Relaxed structures from a DFT study of SiF3CH3 adsorbed on Si-terminated NiSi2(111)

They can include metastable forms and reference structures, such as a clean host or a free molecule. Learned potentials proposed many of the starting structures, and made any amorphous part.

A slab (CF3H3Ni36Si73), relaxed in rev-vdW-DF2 with the first 54 atoms held:
116
Lattice="11.5344 0 0 -5.7672 9.9891 0 0 0 30" pbc="T T F"
Si 0 2.22 6
Si 3.845 2.22 6
Si 7.69 2.22 6
Si -1.922 5.55 6
Si 1.922 5.55 6
Si 5.767 5.55 6
Si -3.845 8.879 6
Si 0 8.879 6
Si 3.845 8.879 6
Ni 1.922 1.11 6.785
Ni 5.767 1.11 6.785
Ni 9.612 1.11 6.785
Ni 0 4.44 6.785
Ni 3.845 4.44 6.785
Ni 7.69 4.44 6.785
Ni -1.922 7.769 6.785
Ni 1.922 7.769 6.785
Ni 5.767 7.769 6.785
Si 0 0 7.57
Si 3.845 0 7.57
Si 7.69 0 7.57
Si -1.922 3.33 7.57
Si 1.922 3.33 7.57
Si 5.767 3.33 7.57
Si -3.845 6.659 7.57
Si 0 6.659 7.57
Si 3.845 6.659 7.57
Si 1.922 1.11 9.139
Si 5.767 1.11 9.139
Si 9.612 1.11 9.139
Si 0 4.44 9.139
Si 3.845 4.44 9.139
Si 7.69 4.44 9.139
Si -1.922 7.769 9.139
Si 1.922 7.769 9.139
Si 5.767 7.769 9.139
Ni 0 0 9.924
Ni 3.845 0 9.924
Ni 7.69 0 9.924
Ni -1.922 3.33 9.924
Ni 1.922 3.33 9.924
Ni 5.767 3.33 9.924
Ni -3.845 6.659 9.924
Ni 0 6.659 9.924
Ni 3.845 6.659 9.924
Si 0 2.22 10.709
Si 3.845 2.22 10.709
Si 7.69 2.22 10.709
Si -1.922 5.55 10.709
Si 1.922 5.55 10.709
Si 5.767 5.55 10.709
Si -3.845 8.879 10.709
Si 0 8.879 10.709
Si 3.845 8.879 10.709
Si -1.888 3.31 12.271
Si 1.956 3.31 12.271
Si 5.801 3.31 12.272
Si -3.81 6.64 12.271
Si 0.033 6.64 12.271
Si 3.879 6.64 12.271
Si -5.733 9.969 12.271
Si -1.888 9.969 12.271
Si 1.956 9.969 12.271
Ni 0.037 2.199 13.065
Ni 3.881 2.198 13.064
Ni 7.727 2.198 13.064
Ni -1.885 5.528 13.066
Ni 1.958 5.529 13.063
Ni 5.804 5.529 13.064
Ni -3.808 8.858 13.064
Ni 0.037 8.858 13.066
Ni 3.881 8.858 13.065
Si 1.962 1.087 13.85
Si 3.884 4.417 13.848
Si 5.806 1.087 13.851
Si 9.651 1.087 13.851
Si 0.039 4.417 13.852
Si 7.729 4.417 13.851
Si -1.884 7.747 13.853
Si 1.961 7.747 13.852
Si 5.807 7.747 13.85
Si 0.054 2.187 15.443
Si 3.9 2.187 15.443
Si 7.745 2.188 15.443
Si -1.868 5.518 15.445
Si 1.976 5.518 15.44
Si 5.823 5.518 15.443
Si -3.789 8.847 15.443
Si 0.055 8.847 15.445
Si 3.9 8.848 15.443
Ni 1.978 1.076 16.156
Ni 5.822 1.078 16.159
Ni 9.667 1.078 16.159
Ni 0.056 4.408 16.159
Ni 3.899 4.408 16.153
Ni 7.745 4.407 16.159
Ni -1.868 7.738 16.16
Ni 1.978 7.737 16.16
Ni 5.824 7.738 16.156
Si -1.868 3.298 16.885
Si 1.978 3.293 16.875
Si 5.822 3.298 16.88
Si -3.792 6.627 16.887
Si 0.053 6.628 16.884
Si 3.904 6.629 16.875
Si -5.712 9.957 16.884
Si -1.868 9.959 16.887
Si 1.977 9.957 16.885
H 2.105 5.436 19.306
F 3.872 2.938 19.909
F 5.148 5.159 19.919
C 2.337 5.294 20.372
Si 3.918 4.385 20.576
H 1.509 4.738 20.834
H 2.397 6.284 20.845
F 4.279 4.171 22.11

A slab (CF3H3Ni36Si73), relaxed in rev-vdW-DF2 with the first 54 atoms held:
116
Lattice="11.5344 0 0 -5.7672 9.9891 0 0 0 30" pbc="T T F"
Si 0 2.22 6
Si 3.845 2.22 6
Si 7.69 2.22 6
Si -1.922 5.55 6
Si 1.922 5.55 6
Si 5.767 5.55 6
Si -3.845 8.879 6
Si 0 8.879 6
Si 3.845 8.879 6
Ni 1.922 1.11 6.785
Ni 5.767 1.11 6.785
Ni 9.612 1.11 6.785
Ni 0 4.44 6.785
Ni 3.845 4.44 6.785
Ni 7.69 4.44 6.785
Ni -1.922 7.769 6.785
Ni 1.922 7.769 6.785
Ni 5.767 7.769 6.785
Si 0 0 7.57
Si 3.845 0 7.57
Si 7.69 0 7.57
Si -1.922 3.33 7.57
Si 1.922 3.33 7.57
Si 5.767 3.33 7.57
Si -3.845 6.659 7.57
Si 0 6.659 7.57
Si 3.845 6.659 7.57
Si 1.922 1.11 9.139
Si 5.767 1.11 9.139
Si 9.612 1.11 9.139
Si 0 4.44 9.139
Si 3.845 4.44 9.139
Si 7.69 4.44 9.139
Si -1.922 7.769 9.139
Si 1.922 7.769 9.139
Si 5.767 7.769 9.139
Ni 0 0 9.924
Ni 3.845 0 9.924
Ni 7.69 0 9.924
Ni -1.922 3.33 9.924
Ni 1.922 3.33 9.924
Ni 5.767 3.33 9.924
Ni -3.845 6.659 9.924
Ni 0 6.659 9.924
Ni 3.845 6.659 9.924
Si 0 2.22 10.709
Si 3.845 2.22 10.709
Si 7.69 2.22 10.709
Si -1.922 5.55 10.709
Si 1.922 5.55 10.709
Si 5.767 5.55 10.709
Si -3.845 8.879 10.709
Si 0 8.879 10.709
Si 3.845 8.879 10.709
Si -1.889 3.31 12.271
Si 1.957 3.31 12.271
Si 5.802 3.31 12.271
Si -3.811 6.639 12.271
Si 0.034 6.639 12.271
Si 3.879 6.639 12.271
Si -5.733 9.969 12.271
Si -1.888 9.969 12.271
Si 1.956 9.969 12.271
Ni 0.036 2.199 13.064
Ni 3.882 2.199 13.063
Ni 7.726 2.199 13.066
Ni -1.886 5.528 13.064
Ni 1.959 5.528 13.065
Ni 5.804 5.528 13.066
Ni -3.808 8.857 13.063
Ni 0.037 8.858 13.065
Ni 3.881 8.858 13.064
Si 1.961 1.087 13.848
Si 0.038 4.417 13.85
Si -1.884 7.746 13.85
Si 5.807 1.087 13.852
Si 9.651 1.087 13.851
Si 3.884 4.417 13.852
Si 7.729 4.417 13.853
Si 1.962 7.747 13.852
Si 5.806 7.747 13.851
Si 0.054 2.188 15.443
Si 3.901 2.188 15.44
Si 7.745 2.188 15.445
Si -1.868 5.517 15.443
Si 1.978 5.518 15.443
Si 5.823 5.517 15.445
Si -3.79 8.846 15.442
Si 0.056 8.847 15.443
Si 3.899 8.847 15.443
Ni 1.978 1.078 16.153
Ni 5.822 1.078 16.16
Ni 9.667 1.078 16.159
Ni 0.054 4.408 16.156
Ni 3.9 4.407 16.16
Ni 7.746 4.408 16.161
Ni -1.867 7.735 16.156
Ni 1.978 7.737 16.159
Ni 5.822 7.737 16.159
Si -1.866 3.297 16.887
Si 1.973 3.299 16.875
Si 5.824 3.298 16.884
Si -3.789 6.629 16.887
Si 0.055 6.627 16.884
Si 3.9 6.628 16.885
Si -5.712 9.957 16.88
Si -1.869 9.952 16.875
Si 1.978 9.957 16.885
H 3.764 2.104 19.309
F 0.716 1.839 19.913
F -3.779 9.603 19.918
C 3.526 1.97 20.374
Si 1.942 1.065 20.577
H 4.35 1.414 20.844
H 3.465 2.963 20.841
F 1.575 0.859 22.112

A slab (CF3H3Ni36Si73), relaxed in rev-vdW-DF2 with the first 54 atoms held:
116
Lattice="11.5344 0 0 -5.7672 9.9891 0 0 0 30" pbc="T T F"
Si 0 2.22 6
Si 3.845 2.22 6
Si 7.69 2.22 6
Si -1.922 5.55 6
Si 1.922 5.55 6
Si 5.767 5.55 6
Si -3.845 8.879 6
Si 0 8.879 6
Si 3.845 8.879 6
Ni 1.922 1.11 6.785
Ni 5.767 1.11 6.785
Ni 9.612 1.11 6.785
Ni 0 4.44 6.785
Ni 3.845 4.44 6.785
Ni 7.69 4.44 6.785
Ni -1.922 7.769 6.785
Ni 1.922 7.769 6.785
Ni 5.767 7.769 6.785
Si 0 0 7.57
Si 3.845 0 7.57
Si 7.69 0 7.57
Si -1.922 3.33 7.57
Si 1.922 3.33 7.57
Si 5.767 3.33 7.57
Si -3.845 6.659 7.57
Si 0 6.659 7.57
Si 3.845 6.659 7.57
Si 1.922 1.11 9.139
Si 5.767 1.11 9.139
Si 9.612 1.11 9.139
Si 0 4.44 9.139
Si 3.845 4.44 9.139
Si 7.69 4.44 9.139
Si -1.922 7.769 9.139
Si 1.922 7.769 9.139
Si 5.767 7.769 9.139
Ni 0 0 9.924
Ni 3.845 0 9.924
Ni 7.69 0 9.924
Ni -1.922 3.33 9.924
Ni 1.922 3.33 9.924
Ni 5.767 3.33 9.924
Ni -3.845 6.659 9.924
Ni 0 6.659 9.924
Ni 3.845 6.659 9.924
Si 0 2.22 10.709
Si 3.845 2.22 10.709
Si 7.69 2.22 10.709
Si -1.922 5.55 10.709
Si 1.922 5.55 10.709
Si 5.767 5.55 10.709
Si -3.845 8.879 10.709
Si 0 8.879 10.709
Si 3.845 8.879 10.709
Si -1.888 3.31 12.271
Si 1.957 3.31 12.271
Si 5.802 3.31 12.271
Si -3.811 6.64 12.271
Si 0.034 6.64 12.271
Si 3.88 6.639 12.271
Si -5.732 9.969 12.271
Si -1.888 9.969 12.271
Si 1.957 9.969 12.271
Ni 0.037 2.198 13.064
Ni 3.883 2.198 13.064
Ni 7.727 2.198 13.065
Ni -1.886 5.528 13.063
Ni 1.96 5.528 13.064
Ni 5.805 5.528 13.066
Ni -3.807 8.857 13.066
Ni 0.037 8.858 13.065
Ni 3.883 8.857 13.064
Si 0.04 4.416 13.848
Si 1.963 7.747 13.85
Si 1.963 1.087 13.852
Si 5.807 1.087 13.852
Si 9.652 1.086 13.85
Si 3.885 4.416 13.852
Si 7.729 4.417 13.852
Si -1.882 7.746 13.852
Si 5.807 7.746 13.853
Si 0.057 2.186 15.443
Si 3.902 2.187 15.443
Si 7.745 2.187 15.444
Si -1.867 5.517 15.441
Si 1.98 5.517 15.443
Si 5.824 5.517 15.446
Si -3.788 8.846 15.446
Si 0.057 8.848 15.443
Si 3.902 8.846 15.443
Ni 1.98 1.077 16.159
Ni 5.824 1.077 16.16
Ni 9.669 1.075 16.157
Ni 0.057 4.407 16.154
Ni 3.902 4.406 16.159
Ni 7.747 4.407 16.161
Ni -1.865 7.736 16.161
Ni 1.981 7.737 16.156
Ni 5.823 7.737 16.161
Si -1.864 3.292 16.875
Si 1.979 3.297 16.88
Si 5.824 3.297 16.885
Si -3.79 6.628 16.884
Si 0.062 6.628 16.874
Si 3.9 6.626 16.887
Si -5.711 9.958 16.887
Si -1.866 9.957 16.885
Si 1.98 9.956 16.884
H -1.742 5.431 19.318
F 0.048 2.955 19.921
F 1.312 5.184 19.909
C -1.494 5.306 20.383
Si 0.092 4.407 20.58
H -1.432 6.304 20.84
H -2.314 4.753 20.864
F 0.467 4.203 22.113

A slab (CF3H3Ni36Si73), relaxed in rev-vdW-DF2 with the first 54 atoms held:
116
Lattice="11.5344 0 0 -5.7672 9.9891 0 0 0 30" pbc="T T F"
Si 0 2.22 6
Si 3.845 2.22 6
Si 7.69 2.22 6
Si -1.922 5.55 6
Si 1.922 5.55 6
Si 5.767 5.55 6
Si -3.845 8.879 6
Si 0 8.879 6
Si 3.845 8.879 6
Ni 1.922 1.11 6.785
Ni 5.767 1.11 6.785
Ni 9.612 1.11 6.785
Ni 0 4.44 6.785
Ni 3.845 4.44 6.785
Ni 7.69 4.44 6.785
Ni -1.922 7.769 6.785
Ni 1.922 7.769 6.785
Ni 5.767 7.769 6.785
Si 0 0 7.57
Si 3.845 0 7.57
Si 7.69 0 7.57
Si -1.922 3.33 7.57
Si 1.922 3.33 7.57
Si 5.767 3.33 7.57
Si -3.845 6.659 7.57
Si 0 6.659 7.57
Si 3.845 6.659 7.57
Si 1.922 1.11 9.139
Si 5.767 1.11 9.139
Si 9.612 1.11 9.139
Si 0 4.44 9.139
Si 3.845 4.44 9.139
Si 7.69 4.44 9.139
Si -1.922 7.769 9.139
Si 1.922 7.769 9.139
Si 5.767 7.769 9.139
Ni 0 0 9.924
Ni 3.845 0 9.924
Ni 7.69 0 9.924
Ni -1.922 3.33 9.924
Ni 1.922 3.33 9.924
Ni 5.767 3.33 9.924
Ni -3.845 6.659 9.924
Ni 0 6.659 9.924
Ni 3.845 6.659 9.924
Si 0 2.22 10.709
Si 3.845 2.22 10.709
Si 7.69 2.22 10.709
Si -1.922 5.55 10.709
Si 1.922 5.55 10.709
Si 5.767 5.55 10.709
Si -3.845 8.879 10.709
Si 0 8.879 10.709
Si 3.845 8.879 10.709
Si -1.889 3.31 12.271
Si 1.956 3.31 12.271
Si 5.801 3.31 12.272
Si -3.811 6.639 12.271
Si 0.033 6.64 12.271
Si 3.878 6.64 12.271
Si -5.734 9.969 12.271
Si -1.888 9.969 12.271
Si 1.956 9.969 12.271
Ni 0.036 2.198 13.065
Ni 3.881 2.198 13.064
Ni 7.726 2.198 13.064
Ni -1.886 5.528 13.066
Ni 1.958 5.529 13.063
Ni 5.804 5.528 13.064
Ni -3.808 8.857 13.064
Ni 0.037 8.857 13.066
Ni 3.881 8.858 13.065
Si 1.961 1.086 13.85
Si 3.884 4.417 13.848
Si 5.806 1.087 13.851
Si 9.65 1.087 13.851
Si 0.039 4.417 13.851
Si 7.728 4.416 13.851
Si -1.884 7.747 13.853
Si 1.961 7.746 13.852
Si 5.807 7.746 13.85
Si 0.053 2.187 15.443
Si 3.9 2.186 15.443
Si 7.745 2.187 15.443
Si -1.868 5.518 15.445
Si 1.976 5.518 15.44
Si 5.823 5.517 15.443
Si -3.789 8.846 15.443
Si 0.054 8.847 15.445
Si 3.899 8.848 15.443
Ni 1.977 1.075 16.156
Ni 5.822 1.078 16.159
Ni 9.667 1.077 16.159
Ni 0.055 4.407 16.159
Ni 3.899 4.407 16.153
Ni 7.744 4.407 16.159
Ni -1.869 7.737 16.16
Ni 1.977 7.736 16.16
Ni 5.823 7.737 16.157
Si -1.868 3.297 16.885
Si 1.978 3.292 16.874
Si 5.821 3.298 16.881
Si -3.792 6.626 16.887
Si 0.053 6.628 16.884
Si 3.904 6.628 16.876
Si -5.712 9.956 16.884
Si -1.868 9.959 16.887
Si 1.977 9.957 16.885
H 2.068 5.419 19.3
F 3.846 2.919 19.901
F 5.099 5.154 19.941
C 2.284 5.257 20.367
Si 3.871 4.362 20.58
H 1.455 4.682 20.802
H 2.324 6.238 20.862
F 4.219 4.139 22.116

A slab (CF3H3Ni36Si73), relaxed in rev-vdW-DF2 with the first 54 atoms held:
116
Lattice="11.5344 0 0 -5.7672 9.9891 0 0 0 30" pbc="T T F"
Si 0 2.22 6
Si 3.845 2.22 6
Si 7.69 2.22 6
Si -1.922 5.55 6
Si 1.922 5.55 6
Si 5.767 5.55 6
Si -3.845 8.879 6
Si 0 8.879 6
Si 3.845 8.879 6
Ni 1.922 1.11 6.785
Ni 5.767 1.11 6.785
Ni 9.612 1.11 6.785
Ni 0 4.44 6.785
Ni 3.845 4.44 6.785
Ni 7.69 4.44 6.785
Ni -1.922 7.769 6.785
Ni 1.922 7.769 6.785
Ni 5.767 7.769 6.785
Si 0 0 7.57
Si 3.845 0 7.57
Si 7.69 0 7.57
Si -1.922 3.33 7.57
Si 1.922 3.33 7.57
Si 5.767 3.33 7.57
Si -3.845 6.659 7.57
Si 0 6.659 7.57
Si 3.845 6.659 7.57
Si 1.922 1.11 9.139
Si 5.767 1.11 9.139
Si 9.612 1.11 9.139
Si 0 4.44 9.139
Si 3.845 4.44 9.139
Si 7.69 4.44 9.139
Si -1.922 7.769 9.139
Si 1.922 7.769 9.139
Si 5.767 7.769 9.139
Ni 0 0 9.924
Ni 3.845 0 9.924
Ni 7.69 0 9.924
Ni -1.922 3.33 9.924
Ni 1.922 3.33 9.924
Ni 5.767 3.33 9.924
Ni -3.845 6.659 9.924
Ni 0 6.659 9.924
Ni 3.845 6.659 9.924
Si 0 2.22 10.709
Si 3.845 2.22 10.709
Si 7.69 2.22 10.709
Si -1.922 5.55 10.709
Si 1.922 5.55 10.709
Si 5.767 5.55 10.709
Si -3.845 8.879 10.709
Si 0 8.879 10.709
Si 3.845 8.879 10.709
Si -1.889 3.31 12.271
Si 1.956 3.31 12.271
Si 5.802 3.31 12.271
Si -3.81 6.639 12.271
Si 0.034 6.639 12.271
Si 3.879 6.64 12.271
Si -5.733 9.969 12.271
Si -1.888 9.969 12.272
Si 1.957 9.97 12.271
Ni 0.036 2.199 13.063
Ni 3.882 2.199 13.064
Ni 7.727 2.199 13.066
Ni -1.886 5.528 13.066
Ni 1.959 5.528 13.065
Ni 5.804 5.528 13.064
Ni -3.808 8.857 13.064
Ni 0.037 8.858 13.064
Ni 3.882 8.858 13.065
Si 1.962 1.087 13.848
Si 5.806 1.087 13.851
Si 9.651 1.087 13.852
Si 0.039 4.417 13.852
Si 3.885 4.417 13.85
Si 7.729 4.417 13.853
Si -1.883 7.747 13.851
Si 1.961 7.747 13.851
Si 5.807 7.746 13.85
Si 0.054 2.188 15.44
Si 3.901 2.188 15.443
Si 7.745 2.188 15.445
Si -1.867 5.517 15.445
Si 1.978 5.519 15.443
Si 5.824 5.517 15.443
Si -3.789 8.846 15.443
Si 0.056 8.847 15.443
Si 3.899 8.847 15.443
Ni 1.978 1.078 16.153
Ni 5.823 1.078 16.159
Ni 9.668 1.078 16.16
Ni 0.056 4.407 16.16
Ni 3.902 4.408 16.156
Ni 7.744 4.408 16.161
Ni -1.867 7.737 16.159
Ni 1.978 7.737 16.159
Ni 5.823 7.736 16.156
Si -1.869 3.299 16.884
Si 1.982 3.299 16.875
Si 5.821 3.297 16.887
Si -3.79 6.629 16.887
Si 0.055 6.628 16.885
Si 3.901 6.627 16.884
Si -5.711 9.953 16.875
Si -1.867 9.957 16.88
Si 1.977 9.957 16.885
H 0.198 2.107 19.313
F 3.245 1.827 19.912
F -3.805 9.598 19.914
C 0.437 1.971 20.378
Si 2.016 1.058 20.577
H -0.389 1.42 20.849
H 0.504 2.964 20.845
F 2.385 0.847 22.11
